Relaxed structures: I-42m Ag2BaGeS4(100) on Fd-3m Ge(111)

1 cell of Ag2BaGeS4(100) on 4 of Ge(111), with [010] along [1-21]; the film is strained by +1.7% and +0.0% in the plane and −1.0% along its normal. The learned potential PET-MAD placed the film on the substrate, for up to three pairs of terminations. DFT then relaxed up to 6 Å on each side of the interface, with the rest of the substrate held and the rest of the film rigid, and the same atoms of each slab alone.

The interface (14 Ag, 7 Ba, 63 Ge, 4 H and 28 S atoms), relaxed in r2SCAN+rVV10:
116
Lattice="0 6.9296 0 -8.0016 0 0 0 0 60.48" pbc="T T F"
H -5.991 1.156 7.012
H -1.99 1.156 7.012
H -7.991 4.621 7.012
H -3.99 4.621 7.012
Ge -5.992 1.157 8.554
Ge -1.992 1.157 8.554
Ge -7.993 4.622 8.554
Ge -3.992 4.622 8.554
Ge -7.994 2.312 9.333
Ge -3.993 2.312 9.333
Ge -5.993 5.776 9.333
Ge -1.992 5.776 9.333
Ge -7.994 2.311 11.778
Ge -3.993 2.311 11.778
Ge -5.994 5.775 11.778
Ge -1.993 5.775 11.778
Ge -7.995 0.001 12.6
Ge -3.994 0.001 12.6
Ge -5.994 3.465 12.6
Ge -1.994 3.465 12.6
Ge -4.001 0 15.049
Ge 0 0 15.049
Ge -6.001 3.465 15.049
Ge -2 3.465 15.049
Ge -6.001 1.155 15.866
Ge -2 1.155 15.866
Ge -4.001 4.62 15.866
Ge 0 4.62 15.866
Ge -6.001 1.155 18.316
Ge -2 1.155 18.316
Ge -4.001 4.62 18.316
Ge 0 4.62 18.316
Ge -4.001 2.31 19.133
Ge 0 2.31 19.133
Ge -6.001 5.775 19.133
Ge -2 5.775 19.133
Ge -4.001 2.31 21.583
Ge 0 2.31 21.583
Ge -6.001 5.775 21.583
Ge -2 5.775 21.583
Ge -4.001 0 22.399
Ge 0 0 22.399
Ge -6.001 3.465 22.399
Ge -2 3.465 22.399
Ge -6 3.487 24.84
Ge -7.992 6.923 24.831
Ge -3.971 0.012 24.875
Ge -2.005 3.439 24.859
Ge -6.007 1.174 25.625
Ge -0.017 4.612 25.644
Ge -1.946 1.124 25.738
Ge -3.993 4.619 25.681
Ge -6.139 1.229 28.061
Ge -3.951 4.626 28.147
Ge -0.107 4.576 28.08
Ge -1.882 1.067 28.233
Ge -4 2.206 28.695
Ge -6.063 5.797 28.682
Ge -7.989 2.414 29.23
Ge -1.995 5.644 29.237
S -3.859 2.138 30.996
S -6.424 6.011 30.951
Ag -7.581 3.622 31.556
Ag -2.407 4.435 31.57
Ge -5.106 0.569 32.041
Ba -1.106 0.611 32.065
S -3.773 6.21 33.23
S -6.415 1.848 33.271
S -2.382 2.856 33.901
S -7.822 5.251 33.903
Ba -5.1 4.048 35.234
Ag -7.116 0.48 35.29
Ag -3.124 0.667 35.267
Ge -1.096 4.049 35.252
S -7.846 2.747 36.539
S -2.354 5.343 36.54
S -3.865 1.903 37.345
S -6.336 6.184 37.345
Ge -5.102 0.579 38.626
Ba -1.101 0.58 38.619
Ag -7.128 4.043 38.644
Ag -3.064 4.05 38.642
S -6.355 1.878 39.913
S -3.845 6.212 39.912
S -2.335 2.719 40.719
S -7.866 5.368 40.718
Ag -7.065 0.586 42.016
Ag -3.127 0.578 42.017
Ba -5.102 4.044 41.993
Ge -1.101 4.044 41.999
S -7.846 2.747 43.286
S -2.354 5.343 43.287
S -3.865 1.903 44.092
S -6.336 6.184 44.092
Ge -5.102 0.579 45.373
Ba -1.101 0.58 45.366
Ag -7.128 4.043 45.391
Ag -3.064 4.05 45.39
S -6.355 1.878 46.661
S -3.845 6.212 46.66
S -2.335 2.719 47.466
S -7.866 5.368 47.466
Ba -5.102 4.046 48.688
Ag -7.115 0.546 48.811
Ag -3.088 0.621 48.81
Ge -1.1 4.044 48.751
S -7.849 2.719 50.008
S -2.356 5.371 50.004
S -3.876 1.963 50.972
S -6.333 6.123 50.97
Ba -1.107 0.572 52.037
Ag -6.52 3.872 52.064
Ag -3.679 4.217 52.061
Ge -5.107 0.58 52.293
S -6.495 1.832 53.466
S -3.72 6.258 53.468

The strained slab of I-42m Ag2BaGeS4(100) alone (14 Ag, 7 Ba, 7 Ge and 28 S atoms), relaxed in r2SCAN+rVV10:
56
Lattice="0 6.9296 0 -8.0016 0 0 0 0 36" pbc="T T F"
S -3.707 1.83 6.533
S -6.471 6.243 6.534
Ge -5.089 0.57 7.709
Ba -1.091 0.572 7.943
Ag -3.679 3.876 7.922
Ag -6.518 4.202 7.934
S -6.326 1.952 9.027
S -3.852 6.119 9.025
S -2.336 2.697 9.99
S -7.844 5.372 9.991
Ag -3.001 0.53 11.218
Ag -7.17 0.611 11.216
Ge -1.088 4.032 11.243
Ba -5.089 4.034 11.295
S -7.833 2.736 12.537
S -2.341 5.332 12.538
S -3.853 1.893 13.343
S -6.323 6.173 13.343
Ge -5.089 0.569 14.624
Ba -1.089 0.569 14.617
Ag -7.115 4.032 14.642
Ag -3.051 4.04 14.641
S -6.342 1.867 15.912
S -3.833 6.201 15.911
S -2.322 2.709 16.717
S -7.853 5.357 16.717
Ag -7.052 0.575 18.014
Ag -3.115 0.568 18.015
Ba -5.09 4.034 17.991
Ge -1.088 4.033 17.997
S -7.833 2.736 19.284
S -2.341 5.332 19.285
S -3.853 1.893 20.09
S -6.323 6.173 20.091
Ge -5.089 0.569 21.371
Ba -1.089 0.569 21.364
Ag -7.115 4.032 21.389
Ag -3.051 4.04 21.388
S -6.342 1.867 22.659
S -3.833 6.201 22.658
S -2.322 2.709 23.464
S -7.853 5.357 23.464
Ba -5.089 4.035 24.687
Ge -1.087 4.033 24.749
Ag -7.102 0.535 24.81
Ag -3.075 0.611 24.808
S -7.836 2.708 26.006
S -2.343 5.36 26.003
S -3.863 1.952 26.97
S -6.32 6.112 26.968
Ba -1.095 0.561 28.035
Ag -6.508 3.861 28.062
Ag -3.666 4.207 28.059
Ge -5.094 0.569 28.291
S -6.482 1.821 29.465
S -3.707 6.248 29.466
